Relaxed structures from a DFT study of these cases:
- tricarbonyl(trimethylenemethane)ruthenium adsorbed on a full inhibitor layer of butanethiol (bound by BuSH → C4H9S* + ½ H2; 6.1 per nm²) on bare Co(0001)
- the reaction Ru(tmm)(CO)3 → C7H5O3Ru* + H* (by C-H scission; Ru(tmm)(CO)3 = tricarbonyl(trimethylenemethane)ruthenium) at a full inhibitor layer of butanethiol (bound by BuSH → C4H9S* + ½ H2; 6.1 per nm²) on bare Co(0001)
- the reaction Ru(tmm)(CO)3 → Ru(tmm)(CO)2* + CO* (Ru(tmm)(CO)3 = tricarbonyl(trimethylenemethane)ruthenium) at a full inhibitor layer of butanethiol (bound by BuSH → C4H9S* + ½ H2; 6.1 per nm²) on bare Co(0001)
- the reaction [C4H9S]* + Ru(tmm)(CO)3 → [C4H9S]Ru(tmm)(CO)2* + CO (Ru(tmm)(CO)3 = tricarbonyl(trimethylenemethane)ruthenium) at a full inhibitor layer of butanethiol (bound by BuSH → C4H9S* + ½ H2; 6.1 per nm²) on bare Co(0001)
- tricarbonyl(trimethylenemethane)ruthenium adsorbed on a full inhibitor layer of butanethiol (bound by BuSH → C4H9S* + ½ H2; 6.1 per nm²), less one molecule per cell, on bare Co(0001)
- the reaction Ru(tmm)(CO)3 → C7H5O3Ru* + H* (by C-H scission; Ru(tmm)(CO)3 = tricarbonyl(trimethylenemethane)ruthenium) at a full inhibitor layer of butanethiol (bound by BuSH → C4H9S* + ½ H2; 6.1 per nm²), less one molecule per cell, on bare Co(0001)
- the reaction Ru(tmm)(CO)3 → Ru(tmm)(CO)2* + CO* (Ru(tmm)(CO)3 = tricarbonyl(trimethylenemethane)ruthenium) at a full inhibitor layer of butanethiol (bound by BuSH → C4H9S* + ½ H2; 6.1 per nm²), less one molecule per cell, on bare Co(0001)
- the reaction [C4H9S]* + Ru(tmm)(CO)3 → [C4H9S]Ru(tmm)(CO)2* + CO (Ru(tmm)(CO)3 = tricarbonyl(trimethylenemethane)ruthenium) at a full inhibitor layer of butanethiol (bound by BuSH → C4H9S* + ½ H2; 6.1 per nm²), less one molecule per cell, on bare Co(0001)

They can include metastable forms and reference structures, such as a clean host or a free molecule. Learned potentials proposed many of the starting structures, and made any amorphous part.

A slab (C39Co112H78O3RuS8, net moment 200.2 μB), relaxed in r2SCAN+rVV10 with the first 56 atoms held:
241
Lattice="13.0347 0 0 -6.5174 11.2884 0 0 0 30" pbc="T T F"
Co 3.724 0.537 6
Co 10.242 0.537 6
Co -0.466 1.344 6
Co 6.052 1.344 6
Co 1.862 2.15 6
Co 8.38 2.15 6
Co 4.19 2.957 6
Co 10.707 2.957 6
Co 0 3.763 6
Co 6.517 3.763 6
Co 2.328 4.569 6
Co 8.845 4.569 6
Co -1.862 5.375 6
Co 4.655 5.375 6
Co 0.465 6.182 6
Co 6.983 6.182 6
Co -3.724 6.988 6
Co 2.793 6.988 6
Co -1.397 7.794 6
Co 5.121 7.794 6
Co 0.931 8.601 6
Co 7.448 8.601 6
Co -3.259 9.407 6
Co 3.259 9.407 6
Co -0.931 10.213 6
Co 5.586 10.213 6
Co -5.121 11.02 6
Co 1.397 11.02 6
Co 5.121 0.269 8.001
Co 11.638 0.269 8.001
Co 0.931 1.075 8.001
Co 7.448 1.075 8.001
Co 3.259 1.881 8.001
Co 9.776 1.881 8.001
Co -0.931 2.688 8.001
Co 5.586 2.688 8.001
Co 1.397 3.494 8.001
Co 7.914 3.494 8.001
Co 3.724 4.3 8.001
Co 10.242 4.3 8.001
Co -0.465 5.107 8.001
Co 6.052 5.107 8.001
Co 1.862 5.913 8.001
Co 8.38 5.913 8.001
Co -2.328 6.719 8.001
Co 4.19 6.719 8.001
Co 0 7.526 8.001
Co 6.517 7.526 8.001
Co -4.19 8.332 8.001
Co 2.328 8.332 8.001
Co -1.862 9.138 8.001
Co 4.655 9.138 8.001
Co 0.466 9.945 8.001
Co 6.983 9.945 8.001
Co -3.724 10.751 8.001
Co 2.793 10.751 8.001
Co 6.057 1.335 10.049
Co 6.536 3.772 10.047
Co -3.721 7 10.04
Co 5.123 7.792 10.047
Co 7.45 8.609 10.049
Co -5.11 11.032 10.031
Co 3.732 0.544 10.079
Co 10.238 0.539 10.071
Co -0.461 1.345 10.084
Co 8.392 2.149 10.062
Co 1.876 2.153 10.074
Co 4.198 2.971 10.058
Co 10.718 2.954 10.084
Co 0.005 3.768 10.053
Co 2.339 4.57 10.078
Co 8.861 4.578 10.057
Co -1.857 5.378 10.057
Co 4.665 5.377 10.081
Co 0.48 6.198 10.065
Co 6.978 6.197 10.067
Co 2.801 6.995 10.061
Co -1.393 7.807 10.089
Co 0.913 8.603 10.063
Co -3.248 9.409 10.089
Co 3.258 9.412 10.051
Co -0.936 10.222 10.078
Co 5.59 10.222 10.066
Co 1.398 11.004 10.065
Co 2.303 8.336 11.943
Co 5.128 0.306 12.038
Co 11.616 0.285 12.023
Co 0.994 1.062 12.02
Co 7.483 1.059 11.956
Co 3.28 1.929 12.026
Co -0.92 2.698 12.034
Co 5.621 2.681 11.965
Co 1.378 3.481 12.015
Co 7.908 3.487 11.974
Co 10.228 4.318 12.022
Co -0.423 5.102 11.965
Co 6.089 5.062 12.016
Co 1.852 5.933 12.008
Co 8.389 5.936 11.995
Co -2.381 6.709 11.993
Co 4.169 6.709 12.028
Co 6.515 7.566 12.008
Co -4.209 8.332 11.981
Co 4.622 9.077 11.972
Co 7.003 9.966 11.99
Co -3.736 10.768 12.006
Co 2.796 10.755 12.034
Co 9.803 1.902 12.065
Co 3.753 4.304 12.053
Co -0.046 7.519 12.093
Co -1.842 9.188 12.104
Co 0.46 9.945 12.085
H -0.355 8.922 13.05
C 1.288 10.961 13.482
S -1.092 6.259 13.727
S 5.6 10.172 13.687
H 7.468 0.707 13.791
S 4.755 1.785 13.798
S 0.515 2.343 13.781
S 9.471 3.283 13.833
S 3.226 5.617 13.782
S 6.98 6.294 13.775
S -3.292 9.552 13.813
H 1.791 8.358 14.409
C 2.2 10.49 14.491
H 5.996 3.623 14.787
H 9.095 5.98 14.898
C 2.389 9.127 14.899
H 2.401 3.059 15.05
H 9.113 1.173 15.234
H 11.066 2.157 15.209
C 5.701 2.644 15.17
C 8.193 6.534 15.163
H 4.505 7.126 15.16
H 8.425 7.601 15.152
H -1.081 8.137 15.165
H 3.394 8.825 15.164
H -5.623 10.633 15.156
H 3.211 0.156 15.281
H 6.605 2.044 15.315
C 1.338 3.047 15.288
C 10.554 3.11 15.338
H -1.738 3.906 15.262
C -0.736 7.112 15.321
H -1.743 10.613 15.316
C 6.335 10.579 15.328
C 9.35 0.133 15.391
H 0.987 4.08 15.355
C 4.047 6.155 15.357
H 0.347 7.13 15.432
C -2.827 10.467 15.36
H 12.491 0.297 15.539
H 4.849 5.433 15.507
H 3.864 11.222 15.651
H -2.267 5.837 16.121
H 3.937 3.242 16.207
H 2.226 6.824 16.267
H 6.498 8.667 16.303
H 1.397 1.212 16.392
C 4.873 2.73 16.436
H 7.481 4.973 16.418
H 4.906 9.395 16.424
C 5.977 9.62 16.447
C 1.014 2.228 16.528
H 8.768 2.707 16.495
C 7.571 6.061 16.46
C 3.079 6.189 16.52
C -1.428 6.428 16.493
H 6.553 6.455 16.54
H -0.071 2.135 16.626
C 9.757 3.157 16.637
H -4.314 9.512 16.587
C -3.244 9.735 16.616
Ru 1.462 10.263 16.596
H 2.687 5.184 16.703
H -2.734 8.771 16.67
H 4.61 1.722 16.772
H 9.574 4.195 16.924
H -0.381 4.59 16.882
H -1.868 7.196 17.127
H 5.676 4.533 17.261
C -0.528 5.56 17.363
H 0.459 6.022 17.431
H 10.629 1.382 17.456
C 0.253 9.07 17.46
C 7.092 0.302 17.618
H 6.616 3.118 17.64
C 5.592 3.487 17.553
H 9.373 6.131 17.647
H 4.071 7.756 17.584
C 8.34 6.466 17.714
H 3.059 0.22 17.815
C 10.475 2.421 17.766
C 1.594 2.806 17.819
H 2.679 2.755 17.769
C 3.734 6.735 17.784
H 8.391 7.558 17.767
C 6.331 10.239 17.801
H -5.688 10.641 17.752
H -1.853 10.83 17.816
H -1.567 2.854 17.902
H 1.341 3.866 17.896
C -2.909 10.561 17.855
H 4.634 6.157 18.015
C 2.719 10.115 17.966
H 5.68 11.103 17.969
O -0.35 8.487 18.255
O 6.62 0.917 18.473
H -2.085 4.948 18.75
C -1.08 5.369 18.769
H 1.928 7.358 18.813
C 4.904 3.411 18.911
H 3.973 3.979 18.918
H 6.936 8.458 18.876
O 3.318 10.198 18.949
H 8.724 2.031 18.99
H 7.747 4.81 18.975
C 7.722 5.901 18.985
C 2.803 6.732 18.988
C 6.226 9.278 18.976
H 1.423 1.038 19.08
C 1.126 2.088 19.08
C 9.728 2.444 19.092
H 6.677 6.203 19.093
H 5.231 8.849 19.06
H 0.039 2.12 19.184
H 4.676 2.38 19.186
H 2.447 5.722 19.211
H -2.666 8.893 19.215
C -3.197 9.846 19.167
H -1.131 6.326 19.291
H -4.261 9.643 19.29
H -0.454 4.696 19.36
H 9.63 3.461 19.479
H 5.546 3.827 19.69
H 10.252 1.852 19.844
H 8.261 6.242 19.871
H 3.308 7.11 19.879
H 6.44 9.792 19.916
H 1.561 2.551 19.968
H -2.873 10.449 20.018

A slab (C39Co112H78O3RuS8, net moment 200.4 μB), relaxed in r2SCAN+rVV10 with the first 56 atoms held:
241
Lattice="13.0347 0 0 -6.5174 11.2884 0 0 0 30" pbc="T T F"
Co 3.724 0.537 6
Co 10.242 0.537 6
Co -0.466 1.344 6
Co 6.052 1.344 6
Co 1.862 2.15 6
Co 8.38 2.15 6
Co 4.19 2.957 6
Co 10.707 2.957 6
Co 0 3.763 6
Co 6.517 3.763 6
Co 2.328 4.569 6
Co 8.845 4.569 6
Co -1.862 5.375 6
Co 4.655 5.375 6
Co 0.465 6.182 6
Co 6.983 6.182 6
Co -3.724 6.988 6
Co 2.793 6.988 6
Co -1.397 7.794 6
Co 5.121 7.794 6
Co 0.931 8.601 6
Co 7.448 8.601 6
Co -3.259 9.407 6
Co 3.259 9.407 6
Co -0.931 10.213 6
Co 5.586 10.213 6
Co -5.121 11.02 6
Co 1.397 11.02 6
Co 5.121 0.269 8.001
Co 11.638 0.269 8.001
Co 0.931 1.075 8.001
Co 7.448 1.075 8.001
Co 3.259 1.881 8.001
Co 9.776 1.881 8.001
Co -0.931 2.688 8.001
Co 5.586 2.688 8.001
Co 1.397 3.494 8.001
Co 7.914 3.494 8.001
Co 3.724 4.3 8.001
Co 10.242 4.3 8.001
Co -0.465 5.107 8.001
Co 6.052 5.107 8.001
Co 1.862 5.913 8.001
Co 8.38 5.913 8.001
Co -2.328 6.719 8.001
Co 4.19 6.719 8.001
Co 0 7.526 8.001
Co 6.517 7.526 8.001
Co -4.19 8.332 8.001
Co 2.328 8.332 8.001
Co -1.862 9.138 8.001
Co 4.655 9.138 8.001
Co 0.466 9.945 8.001
Co 6.983 9.945 8.001
Co -3.724 10.751 8.001
Co 2.793 10.751 8.001
Co 0.007 3.774 10.047
Co -3.716 6.999 10.05
Co 7.456 8.602 10.048
Co 3.262 9.406 10.049
Co -5.109 11.035 10.035
Co 10.242 0.534 10.062
Co 3.735 0.56 10.083
Co -0.459 1.344 10.072
Co 6.058 1.343 10.052
Co 8.39 2.142 10.059
Co 1.874 2.16 10.076
Co 10.72 2.95 10.081
Co 4.194 2.977 10.074
Co 6.529 3.765 10.061
Co 2.34 4.576 10.082
Co 8.86 4.569 10.052
Co -1.86 5.378 10.054
Co 4.668 5.378 10.085
Co 0.476 6.202 10.084
Co 6.979 6.19 10.067
Co 2.801 6.994 10.067
Co -1.389 7.806 10.093
Co 5.13 7.786 10.052
Co 0.917 8.597 10.065
Co -3.264 9.417 10.066
Co -0.939 10.23 10.063
Co 5.593 10.216 10.061
Co 1.396 10.999 10.061
Co 2.307 8.337 11.947
Co 5.144 0.302 12.026
Co 11.622 0.277 12.015
Co 0.965 1.078 12.019
Co 7.487 1.051 11.959
Co 9.802 1.884 12.049
Co -0.918 2.695 12.001
Co 5.601 2.663 12
Co 1.382 3.509 12.009
Co 7.905 3.472 11.973
Co 10.229 4.304 12.024
Co -0.453 5.111 11.987
Co 6.096 5.058 12.03
Co 1.856 5.935 12.027
Co 8.395 5.921 11.975
Co -2.368 6.699 11.984
Co 4.171 6.711 12.034
Co 6.535 7.561 12.014
Co -4.177 8.317 12.014
Co 4.633 9.076 11.97
Co -1.862 9.186 12.037
Co 7.021 9.962 11.966
Co 2.793 10.745 12.023
Co -3.714 10.811 11.992
Co 3.288 1.94 12.066
Co 3.762 4.321 12.054
Co -0.047 7.534 12.13
Co 0.436 9.936 12.082
H -0.408 8.95 13.056
C 1.293 10.932 13.47
S 5.658 10.175 13.673
H 7.475 0.67 13.801
S 0.627 2.401 13.78
S 9.46 3.238 13.815
S 3.257 5.603 13.824
S -0.945 6.241 13.794
S 7.038 6.274 13.778
S -3.596 9.547 13.804
S 4.684 1.597 13.871
H 1.812 8.306 14.35
C 2.225 10.441 14.45
H 5.919 3.578 14.639
H 9.192 5.866 14.841
C 2.42 9.071 14.836
H -1.959 8.251 14.953
H -1.53 9.972 14.991
H 11.051 2.037 15.138
C 5.675 2.62 15.102
C 8.316 6.458 15.119
H 4.61 7.136 15.123
H 8.581 7.515 15.085
H 3.43 8.77 15.082
C -2.343 9.256 15.137
H -5.6 10.867 15.105
H 9.146 1.105 15.223
H 6.608 2.064 15.248
H 2.212 3.471 15.199
H -1.706 3.768 15.197
H 2.371 1.712 15.258
C 1.659 2.536 15.314
C 10.563 2.999 15.287
H 0.667 5.269 15.27
C 6.374 10.676 15.29
C 9.388 0.065 15.359
C -0.007 6.12 15.392
C 4.151 6.175 15.359
H 12.402 0.335 15.517
H 4.953 5.449 15.485
H 0.588 7.031 15.456
H 3.904 11.148 15.603
H 3.972 3.301 16.204
H 6.769 8.775 16.209
C 4.905 2.769 16.401
H 7.55 4.95 16.396
H -1.625 5.165 16.445
C 7.72 6.027 16.44
H 2.416 6.924 16.382
H 5.12 9.338 16.417
C 6.164 9.668 16.399
H 8.819 2.568 16.491
H -4.054 9.164 16.458
C -2.984 9.387 16.515
Ru 1.504 10.192 16.549
H 0.257 1.587 16.64
C 0.834 2.51 16.584
C 9.793 3.058 16.599
H 0.104 3.321 16.558
C -0.921 5.986 16.592
C 3.248 6.244 16.574
H 6.739 6.496 16.57
H 3.087 0.19 16.654
H -1.528 6.889 16.689
H 4.628 1.781 16.769
H 2.814 5.258 16.772
H 9.575 4.097 16.854
H -1.756 11.07 16.924
C -2.777 10.752 17.149
H 5.791 4.551 17.185
H -2.555 8.627 17.17
H 10.775 1.355 17.449
C 0.21 9.09 17.421
C 5.68 3.512 17.484
H 9.587 5.957 17.524
C 7.158 0.249 17.573
H 6.694 3.109 17.556
H 4.389 7.742 17.592
H -5.552 10.828 17.63
C 10.562 2.391 17.736
C 8.58 6.357 17.655
H 8.705 7.439 17.728
C 6.526 10.308 17.739
H 2.515 1.887 17.765
C 1.708 2.62 17.831
H 2.2 3.596 17.84
H 0.421 4.822 17.802
C 4.001 6.743 17.807
H -1.504 2.88 17.85
C -0.143 5.752 17.884
C 2.81 9.997 17.867
H 4.874 6.113 17.992
H 0.602 6.535 18.007
H 5.785 11.082 17.961
O -0.476 8.632 18.228
O 6.673 0.883 18.404
C -2.985 10.765 18.657
H 4.038 3.953 18.832
H 7.405 8.609 18.758
O 3.504 10.05 18.787
C 5.011 3.46 18.85
H 7.868 4.737 18.909
C 7.978 5.822 18.947
H 2.303 7.482 18.942
C 6.605 9.335 18.905
H -3.987 10.438 18.935
H 8.857 1.916 18.996
H -1.758 4.877 19.04
H 5.671 8.788 19.033
H 3.682 0.475 19.072
C 0.96 2.416 19.142
C 9.829 2.406 19.068
C -1.043 5.7 19.11
H 6.986 6.247 19.123
C 3.139 6.791 19.061
H -2.273 10.097 19.144
H 0.472 1.44 19.17
H 4.863 2.432 19.18
H -1.61 6.626 19.22
H 0.19 3.174 19.297
H 2.725 5.807 19.296
H 9.658 3.427 19.416
H 5.62 3.967 19.602
H 10.407 1.886 19.836
H 8.604 6.067 19.808
H 6.805 9.863 19.84
H 3.72 7.125 19.923
H 1.649 2.468 19.989
H -0.46 5.556 20.022

A slab (C32Co112H72S8, net moment 200.6 μB), relaxed in r2SCAN+rVV10 with the first 56 atoms held:
224
Lattice="13.0347 0 0 -6.5174 11.2884 0 0 0 27.5" pbc="T T F"
Co 3.724 0.537 6
Co 10.242 0.537 6
Co -0.466 1.344 6
Co 6.052 1.344 6
Co 1.862 2.15 6
Co 8.38 2.15 6
Co 4.19 2.957 6
Co 10.707 2.957 6
Co 0 3.763 6
Co 6.517 3.763 6
Co 2.328 4.569 6
Co 8.845 4.569 6
Co -1.862 5.375 6
Co 4.655 5.375 6
Co 0.465 6.182 6
Co 6.983 6.182 6
Co -3.724 6.988 6
Co 2.793 6.988 6
Co -1.397 7.794 6
Co 5.121 7.794 6
Co 0.931 8.601 6
Co 7.448 8.601 6
Co -3.259 9.407 6
Co 3.259 9.407 6
Co -0.931 10.213 6
Co 5.586 10.213 6
Co -5.121 11.02 6
Co 1.397 11.02 6
Co 5.121 0.269 8.001
Co 11.638 0.269 8.001
Co 0.931 1.075 8.001
Co 7.448 1.075 8.001
Co 3.259 1.881 8.001
Co 9.776 1.881 8.001
Co -0.931 2.688 8.001
Co 5.586 2.688 8.001
Co 1.397 3.494 8.001
Co 7.914 3.494 8.001
Co 3.724 4.3 8.001
Co 10.242 4.3 8.001
Co -0.465 5.107 8.001
Co 6.052 5.107 8.001
Co 1.862 5.913 8.001
Co 8.38 5.913 8.001
Co -2.328 6.719 8.001
Co 4.19 6.719 8.001
Co 0 7.526 8.001
Co 6.517 7.526 8.001
Co -4.19 8.332 8.001
Co 2.328 8.332 8.001
Co -1.862 9.138 8.001
Co 4.655 9.138 8.001
Co 0.466 9.945 8.001
Co 6.983 9.945 8.001
Co -3.724 10.751 8.001
Co 2.793 10.751 8.001
Co 10.259 0.55 10.046
Co 0.02 3.777 10.043
Co 0.935 8.598 10.038
Co 3.273 9.413 10.041
Co 1.407 11.028 10.041
Co 3.737 0.535 10.083
Co -0.444 1.339 10.068
Co 6.053 1.352 10.069
Co 1.878 2.155 10.082
Co 8.389 2.158 10.062
Co 4.205 2.975 10.053
Co 10.726 2.957 10.068
Co 6.539 3.77 10.061
Co 2.34 4.581 10.073
Co 8.858 4.575 10.076
Co -1.862 5.382 10.062
Co 4.677 5.389 10.076
Co 0.478 6.205 10.067
Co 6.986 6.196 10.073
Co -3.713 7.007 10.073
Co 2.815 6.996 10.066
Co -1.393 7.804 10.074
Co 5.134 7.8 10.073
Co 7.463 8.61 10.075
Co -3.275 9.416 10.078
Co -0.933 10.226 10.052
Co 5.595 10.215 10.082
Co -5.108 11.029 10.063
Co 0.48 9.93 11.95
Co 11.605 0.3 12.017
Co 7.471 1.038 11.977
Co 3.281 1.895 11.98
Co 9.776 1.883 12.024
Co -0.919 2.697 11.959
Co 5.599 2.701 12.009
Co 7.922 3.449 12.02
Co 1.393 3.51 12.022
Co 3.765 4.302 12.005
Co 10.256 4.29 12.03
Co 6.105 5.049 12.034
Co -0.442 5.107 11.975
Co 8.407 5.934 11.998
Co 1.861 5.95 12.019
Co -2.349 6.713 12.009
Co 4.167 6.7 12.043
Co 6.534 7.568 12.021
Co 2.313 8.36 11.951
Co 4.606 9.079 12.019
Co -1.84 9.183 11.982
Co 6.993 9.973 12.016
Co -3.725 10.792 12.043
Co 2.786 10.761 11.95
Co 5.17 0.27 12.054
Co 0.943 1.088 12.061
Co -0.01 7.564 12.053
Co -4.168 8.336 12.078
S -0.876 6.364 13.714
S 5.565 10.23 13.705
S 5.001 1.623 13.825
S 9.367 3.285 13.83
S 3.158 5.494 13.8
S 6.973 6.256 13.778
S 0.726 2.436 13.852
S -3.649 9.594 13.934
H -1.406 8.768 14.415
H 9.887 1.127 14.833
H -1.597 10.479 14.814
H 9.048 5.698 14.912
C -2.06 9.495 14.901
H 11.225 2.287 14.971
H 6.987 2.4 14.966
C 10.146 2.157 15.094
H 2.666 3.05 15.138
H 4.29 7.235 15.075
H 2.34 1.312 15.244
H 0.845 5.725 15.208
C 8.181 6.304 15.184
H 8.483 7.353 15.238
C 6.167 1.746 15.268
C 1.883 2.304 15.293
H 4.951 5.615 15.326
C 4.029 6.194 15.281
H -5.821 10.947 15.256
H 6.561 0.739 15.439
C -0.038 6.35 15.353
C 6.154 10.715 15.382
H 0.288 7.378 15.537
H 12.13 0.342 15.621
H 6.511 8.754 16.178
H 5.177 3.328 16.335
H -1.184 4.786 16.269
H 7.237 4.768 16.35
H -1.887 6.383 16.44
H -2.96 8.252 16.416
C -2.3 9.123 16.356
C 5.936 9.651 16.438
H 4.441 1.757 16.536
C 5.407 2.265 16.479
H 8.587 2.395 16.534
C 9.67 2.525 16.484
C -0.94 5.838 16.457
C 7.522 5.823 16.461
C 3.211 6.033 16.55
H 4.88 9.355 16.458
H 0.297 1.803 16.643
C 1.118 2.524 16.584
H 0.654 3.517 16.567
H 2.723 5.051 16.552
H 6.597 6.382 16.628
H 2.411 6.778 16.579
H 9.865 3.587 16.67
H -3.8 10.606 16.723
H -1.34 8.812 16.789
H -2.175 11.105 17.14
C -2.869 10.261 17.187
H 10.223 0.622 17.319
H 9.371 5.467 17.5
C 10.34 1.685 17.566
H 11.416 1.887 17.551
C 8.428 5.99 17.677
H 4.64 7.106 17.745
H 6.496 1.013 17.845
H 2.494 1.409 17.794
C 6.167 2.059 17.786
C 1.992 2.381 17.825
H 7.078 2.66 17.769
H 2.788 3.133 17.801
H 0.652 5.422 17.846
H 4.839 5.369 17.778
C -0.281 5.995 17.825
C 4.085 6.164 17.793
H 8.688 7.049 17.784
C 6.358 10.176 17.811
H -5.637 10.511 17.76
H 0.012 7.043 17.963
H 5.766 11.066 18.047
C -3.107 9.875 18.639
H 6.759 8.241 18.702
H -3.816 9.048 18.72
H -1.519 4.531 18.835
H 7.584 4.412 18.901
C 6.204 9.154 18.927
H 8.747 1.642 19.041
C 9.792 1.948 18.963
C 5.362 2.408 19.031
H 5.005 3.441 18.997
C 7.798 5.481 18.966
C -1.18 5.562 18.974
H -2.066 6.197 19.039
H 4.489 1.76 19.133
C 1.2 2.504 19.119
C 3.298 6.098 19.095
H 2.551 6.894 19.145
H 5.156 8.878 19.069
H -2.175 9.557 19.115
H 0.423 1.735 19.176
H 9.842 3.011 19.213
H 0.705 3.475 19.192
H 2.769 5.145 19.188
H 6.854 5.991 19.175
H -3.508 10.709 19.22
H 10.357 1.401 19.721
H 8.458 5.635 19.822
H 5.968 2.298 19.933
H -0.659 5.615 19.932
H 6.576 9.545 19.877
H 1.843 2.392 19.994
H 3.955 6.198 19.962
